Relaxed surfaces of Mn4GeAl (Amm2)

Miller indices refer to the conventional cell with roughly a = 3.9 Å, b = 3.8 Å, c = 11.6 Å. A slab's termination, or an adsorbate's site, needn't be the most stable one. Unless it was free, the lattice is the bulk crystal's, which may come from another functional.

A (001) slab (2 Al, 2 Ge and 8 Mn atoms, net moment 13 μB), relaxed in r2SCAN with the first 4 atoms held:
12
Lattice="3.7946 0 0 0 3.8555 0 0 0 23.8986" pbc="T T F"
Al 0 1.928 10.867
Mn 1.897 0 10.998
Ge 0 0 12.901
Mn 1.897 1.928 12.902
Mn 1.897 0 7.052
Ge 0 1.928 7.101
Mn 0 0 8.981
Mn 1.897 1.928 9.048
Mn 1.897 0 14.824
Mn 0 1.928 14.86
Al 0 0 16.629
Mn 1.897 1.928 16.774

A (113) slab (5 Al, 5 Ge and 20 Mn atoms, net moment 34 μB), relaxed in r2SCAN with the first 6 atoms held:
30
Lattice="5.4096 0 0 -1.2879 7.0456 0 0 0 23.2076" pbc="T T F"
Mn 1.374 0.785 11.622
Mn 4.079 0.818 11.645
Al 2.748 3.049 11.562
Mn 0.043 3.156 11.638
Mn 1.417 5.491 11.628
Ge 4.122 5.49 11.627
Ge 0.059 1.625 7.111
Mn 1.441 3.906 7.109
Al 2.814 6.24 7.054
Mn 4.15 3.965 7.193
Mn 0.108 6.354 7.205
Mn 2.786 1.6 7.265
Al 0.1 4.622 9.342
Mn 0.046 0.033 9.387
Mn 4.142 2.35 9.41
Mn 1.412 2.389 9.434
Mn 2.8 4.713 9.416
Ge 2.765 0.006 9.45
Al -0.022 1.494 13.768
Mn 2.705 1.598 13.844
Ge 1.366 3.946 13.837
Mn 2.734 6.268 13.841
Mn 4.08 3.919 13.85
Mn 0.035 6.304 13.867
Mn 1.356 2.342 16.022
Al 1.387 6.99 16.049
Mn 5.376 0.052 16.085
Ge 4.059 2.351 16.133
Mn -0.012 4.692 16.139
Mn 2.728 4.683 16.114
